Relaxed structures: Ia-3 La2O3(110) on Fd-3m Si(110)

1 cell of La2O3(110) on 4 of Si(110), with [1-11] along [1-1-1]; the film is strained by −4.2% and −4.2% in the plane and +4.7% along its normal. The learned potential PET-MAD placed the film on the substrate, for up to three pairs of terminations. DFT then relaxed up to 6 Å on each side of the interface, with the rest of the substrate held and the rest of the film rigid, and the same atoms of each slab alone.

The interface (8 H, 40 La, 60 O and 96 Si atoms), relaxed in r2SCAN+rVV10:
204
Lattice="7.6806 5.431 0 -7.6806 5.431 0 0 0 57.6" pbc="T T F"
H 0.008 2.223 7.08
H -5.749 4.58 7.08
H -1.909 4.58 7.08
H 1.932 4.58 7.08
H 5.772 4.58 7.08
H -3.832 7.654 7.08
H 0.008 7.654 7.08
H 3.848 7.654 7.08
Si 0.008 1.355 8.296
Si -5.753 5.451 8.295
Si -1.913 5.451 8.295
Si 1.927 5.451 8.295
Si 5.768 5.451 8.295
Si -3.832 6.786 8.296
Si 0.008 6.786 8.296
Si 3.849 6.786 8.296
Si -3.834 2.723 10.196
Si 0.006 2.723 10.196
Si 3.846 2.723 10.196
Si -5.754 4.077 10.194
Si -1.914 4.077 10.194
Si 1.927 4.077 10.194
Si 5.767 4.077 10.194
Si 0.006 8.154 10.196
Si 0.004 1.359 12.108
Si -5.758 5.435 12.11
Si -1.918 5.435 12.11
Si 1.922 5.435 12.11
Si 5.763 5.435 12.11
Si -3.836 6.79 12.108
Si 0.004 6.79 12.108
Si 3.844 6.79 12.108
Si -3.84 2.716 14.023
Si 0 2.716 14.023
Si 3.84 2.715 14.023
Si -5.76 4.073 14.023
Si -1.92 4.073 14.023
Si 1.92 4.073 14.023
Si 5.76 4.073 14.023
Si 0 8.146 14.023
Si 0 1.358 15.943
Si -5.76 5.431 15.943
Si -1.92 5.431 15.943
Si 1.92 5.431 15.943
Si 5.76 5.431 15.943
Si -3.84 6.789 15.943
Si 0 6.789 15.943
Si 3.84 6.789 15.943
Si -3.84 2.715 17.863
Si 0 2.716 17.863
Si 3.84 2.716 17.863
Si -5.76 4.073 17.863
Si -1.92 4.073 17.863
Si 1.92 4.073 17.863
Si 5.76 4.073 17.863
Si 0 8.146 17.863
Si 0 1.358 19.783
Si -5.76 5.431 19.783
Si -1.92 5.431 19.783
Si 1.92 5.431 19.783
Si 5.76 5.431 19.783
Si -3.84 6.789 19.783
Si 0 6.789 19.783
Si 3.84 6.789 19.783
Si -3.84 2.715 21.703
Si 0 2.716 21.703
Si 3.84 2.715 21.703
Si -5.76 4.073 21.703
Si -1.92 4.073 21.703
Si 1.92 4.073 21.703
Si 5.76 4.073 21.703
Si 0 8.146 21.703
Si 0 1.358 23.624
Si -5.76 5.431 23.624
Si -1.92 5.431 23.624
Si 1.92 5.431 23.624
Si 5.76 5.431 23.624
Si -3.84 6.789 23.624
Si 0 6.789 23.624
Si 3.84 6.789 23.624
Si -0.019 2.727 25.543
Si 1.928 4.039 25.508
Si -1.94 4.078 25.539
Si -1.894 9.499 25.517
Si 1.922 9.482 25.512
Si -3.815 8.148 25.562
Si 0.016 8.116 25.588
Si 3.835 8.12 25.6
Si 0.01 1.353 27.436
Si -5.77 5.435 27.383
Si 1.941 5.416 27.437
Si 5.758 5.419 27.428
Si -1.91 5.409 27.477
Si -3.843 6.763 27.467
Si 0.008 6.766 27.555
Si 3.851 6.79 27.596
Si 1.891 3.682 28.975
Si -1.886 9.443 29.256
Si -3.894 2.943 29.419
Si -1.895 4.115 29.41
Si -5.775 4.258 29.363
Si 0.073 8.258 29.41
Si -0.071 2.641 29.467
Si -3.756 8.132 29.471
O -3.728 7.334 30.932
O 0.056 7.547 30.939
O 3.685 7.728 30.984
La 1.96 6.018 31.339
La 5.671 6.301 31.262
La -5.908 6.395 31.608
La -1.736 6.144 31.807
O 7.503 5.351 32.074
O 0.196 4.961 32.151
O 3.906 5.128 32.151
La 0.236 8.938 33.287
O -5.409 4.911 33.406
O -1.821 1.918 33.468
O 1.826 2.375 33.482
La -3.833 3.158 33.462
La 3.885 3.411 33.642
O 1.878 7.245 33.569
O -1.753 7.726 33.641
O -2.243 4.886 33.742
La -0.172 3.58 33.919
O 3.861 4.927 35.424
La -5.87 6.18 35.4
O -0.098 10.017 35.437
La 5.794 6.284 35.643
O 0.153 5.161 35.668
La -1.907 6.295 35.687
O -3.947 7.452 35.743
O 3.994 7.954 35.832
La 2.103 6.396 35.927
O 0.045 2.179 36.017
La 4.033 3.59 37.501
O -2.055 4.843 37.625
O -5.599 5.286 37.645
O -1.601 7.71 37.653
La 0.035 3.819 37.773
La 0.034 9.383 37.78
O 2.12 4.839 37.922
O 5.66 5.295 37.909
O 1.67 7.707 37.9
La -3.963 3.581 38.049
O 0.033 2.246 39.576
La -2.038 6.38 39.595
O -3.955 7.936 39.648
O 4.003 7.456 39.82
O -0.102 5.155 39.929
La -5.728 6.304 39.871
La 1.953 6.303 39.874
O 0.182 10.101 40.094
O -3.811 4.934 40.165
La 5.944 6.233 40.153
La 0.19 3.595 41.694
O 2.238 4.897 41.845
O -1.757 7.32 41.84
O 1.784 7.767 41.821
La 3.871 3.225 41.967
La -3.817 3.364 41.97
O 1.824 1.884 42.101
O -1.725 2.345 42.113
O 5.504 4.903 42.096
La -0.127 9.025 42.246
O -0.115 4.668 43.846
O -3.806 4.935 43.773
La 1.805 6.219 43.791
O 0.165 10.59 44.014
La -1.886 6.305 44.067
La 5.795 6.315 44.067
O 3.737 7.456 44.123
La -5.577 6.387 44.345
O -3.656 7.936 44.287
O 0.033 7.676 44.358
La -3.649 3.616 45.886
O -1.594 2.302 45.997
O 5.639 4.837 45.99
O 2.109 5.268 45.996
La 0.027 3.957 46.156
La 0.046 9.244 46.151
O 1.675 2.296 46.269
O -5.562 4.858 46.314
O -2.03 5.341 46.315
La 3.724 3.572 46.39
La 5.688 6.388 47.933
O 0.054 7.681 47.988
O 3.767 7.939 48.021
La 1.958 6.302 48.204
La -5.752 6.316 48.318
O -3.695 7.532 48.265
O -0.097 10.534 48.293
O 0.165 4.635 48.482
O 3.901 4.953 48.539
La -1.765 6.239 48.61
O -5.376 4.749 49.95
La 0.293 8.947 50.004
O -1.643 1.913 50.075
O 1.841 2.535 50.189
La 3.896 3.437 50.215
La -3.799 3.17 50.272
O 1.886 7.23 50.345
O -2.1 4.787 50.36
O -1.78 8.012 50.386
La -0.184 3.544 50.514

The strained slab of Ia-3 La2O3(110) alone (40 La and 60 O atoms), relaxed in r2SCAN+rVV10:
100
Lattice="7.6806 5.431 0 -7.6806 5.431 0 0 0 33.6" pbc="T T F"
La 5.563 6.573 7.208
O 0.071 7.676 7.187
O 3.762 8.029 7.236
O 7.561 5.491 7.419
La 1.942 6.404 7.423
O -3.688 7.318 7.393
La -5.742 6.512 7.495
O 0.258 4.784 7.718
La -1.662 6.315 7.684
O 4.001 5.168 7.824
La 0.17 9.156 9.021
O -5.475 5.051 9.229
O -1.777 1.987 9.319
O 1.797 2.42 9.316
La 3.913 3.435 9.41
La -3.825 3.364 9.452
O 1.825 7.414 9.549
O -2.15 5.001 9.633
O -1.69 7.833 9.552
La -0.127 3.709 9.756
O 3.875 5.026 11.251
La -5.878 6.299 11.286
O -0.107 10.172 11.307
O 0.184 5.247 11.526
La 5.797 6.383 11.544
La -1.857 6.433 11.559
O -3.932 7.546 11.59
O -3.653 2.61 11.766
La 2.122 6.491 11.816
O 0.062 2.303 11.867
La 4.04 3.694 13.369
O -2.049 4.946 13.493
O -5.592 5.39 13.514
O -1.595 7.814 13.521
La 0.042 3.922 13.641
La 0.04 9.486 13.648
O 2.127 4.942 13.79
O 5.667 5.398 13.777
O 1.676 7.81 13.768
La -3.957 3.685 13.917
O 0.04 2.349 15.445
La -2.031 6.483 15.463
O -3.949 8.04 15.516
La -5.722 6.407 15.739
La 1.96 6.406 15.742
O 4.01 7.559 15.688
O -0.096 5.259 15.797
O -3.805 5.037 16.033
La 5.951 6.337 16.021
O 0.189 10.205 15.962
La 0.196 3.699 17.563
O 2.244 5.001 17.713
O -1.75 7.424 17.708
O 1.791 7.87 17.689
La 3.878 3.328 17.835
La -3.811 3.468 17.838
O 1.831 1.988 17.969
O -1.718 2.448 17.982
O 5.511 5.006 17.964
La -0.12 9.128 18.115
O -3.799 5.038 19.641
O -0.108 4.771 19.714
La 1.811 6.323 19.659
La -1.88 6.409 19.935
La 5.801 6.419 19.935
O 0.171 10.693 19.882
O 3.743 7.559 19.991
La -5.571 6.49 20.213
O 0.039 7.779 20.226
O -3.65 8.04 20.155
La -3.643 3.719 21.754
O -1.587 2.405 21.866
O 5.646 4.94 21.858
O 2.115 5.372 21.864
La 0.034 4.061 22.024
La 0.053 9.347 22.019
O 1.682 2.4 22.137
O -5.556 4.961 22.182
O -2.023 5.444 22.183
La 3.73 3.675 22.259
La 5.694 6.491 23.801
O 0.061 7.784 23.856
O 3.773 8.042 23.889
La 1.964 6.405 24.072
O -3.689 7.635 24.134
La -5.745 6.419 24.186
O -0.09 10.637 24.161
O 0.171 4.739 24.35
O 3.908 5.056 24.407
La -1.758 6.342 24.478
O -5.37 4.853 25.818
O -1.637 2.017 25.943
La 0.299 9.051 25.872
O 1.848 2.638 26.057
La -3.792 3.274 26.14
La 3.903 3.541 26.083
O -2.094 4.891 26.228
O 1.893 7.333 26.213
O -1.774 8.116 26.255
La -0.177 3.648 26.382

The strained slab of Ia-3 La2O3(110) alone (40 La and 60 O atoms), relaxed in r2SCAN+rVV10:
100
Lattice="7.6806 5.431 0 -7.6806 5.431 0 0 0 33.6" pbc="T T F"
La 4.118 6.037 7.202
O -1.638 1.828 7.344
O -5.634 4.314 7.347
O -1.984 5.044 7.317
La 0.041 0.206 7.421
O 2.101 4.994 7.526
La 0.039 5.88 7.516
O 5.571 4.429 7.628
La -4.044 6.006 7.71
O 1.616 1.775 7.786
La -1.995 3.288 9.097
O 3.769 7.108 9.226
O 0.027 7.433 9.179
La 2.009 3.375 9.396
O -3.651 7.595 9.428
O -0.058 4.574 9.451
La 1.969 8.78 9.482
O -3.807 4.726 9.725
O 0.167 10.415 9.683
La -1.748 8.87 9.781
La 0.223 6.062 11.319
O 1.813 1.914 11.418
O -1.716 2.396 11.408
O 2.264 4.789 11.444
La -3.796 6.309 11.565
La 3.904 6.46 11.572
O 5.526 4.787 11.721
O -1.704 7.319 11.729
O 1.823 7.773 11.716
La -0.109 0.668 11.829
La 1.831 3.438 13.386
O -3.779 4.735 13.367
O -0.087 4.994 13.438
O 0.191 9.945 13.61
La -1.86 3.362 13.661
O -3.915 7.644 13.719
La -1.859 8.791 13.664
O 4.051 7.159 13.884
La 2.132 8.722 13.943
O 0.057 1.992 13.955
La -3.622 6.084 15.485
O 2.112 4.378 15.63
O 5.653 4.825 15.612
O -1.575 7.386 15.635
La 0.051 0.422 15.76
La 0.059 5.713 15.758
O -1.988 4.373 15.891
O -5.537 4.834 15.904
O 1.692 7.392 15.886
La 3.742 6.083 16.037
O 0.063 1.993 17.563
O -3.927 7.157 17.637
La -2.007 8.708 17.581
O 4.033 7.648 17.804
La 1.982 3.363 17.857
La 1.983 8.804 17.857
O -0.076 9.944 17.913
La -1.709 3.445 18.135
O 3.901 4.734 18.148
O 0.212 4.994 18.077
La 0.221 0.648 19.678
O -5.413 4.768 19.831
O 1.813 7.332 19.803
O -1.73 7.775 19.823
La 3.904 6.308 19.951
La -3.779 6.441 19.957
O -1.692 1.897 20.1
O 1.848 2.353 20.087
O -2.142 4.765 20.078
La -0.095 6.07 20.227
O 3.875 4.694 21.727
La 1.824 8.876 21.768
O -0.091 10.423 21.806
La -1.883 3.387 22.03
O 0.19 4.5 22.001
O 3.759 7.642 22.061
La -1.855 8.772 22.05
La 2.128 3.259 22.298
O -3.631 7.131 22.297
O 0.064 7.407 22.335
La 4.058 6.095 23.815
O -1.592 1.96 23.954
O -5.554 4.384 24.015
O -2.051 4.787 24.025
La 0.097 0.347 24.107
La 0.014 5.843 24.173
O 5.732 4.38 24.258
O 2.135 4.819 24.268
O 1.746 2.019 24.376
La -3.885 6.133 24.573
O -0.054 7.526 25.787
La -2.079 3.241 25.896
O 3.686 7.119 25.87
La 2.004 3.5 26.109
La 2.01 8.776 26.104
O -0.053 4.25 26.186
O -3.624 7.919 26.194
O 0.18 10.434 26.313
O -3.796 4.632 26.363
La -1.61 8.982 26.385
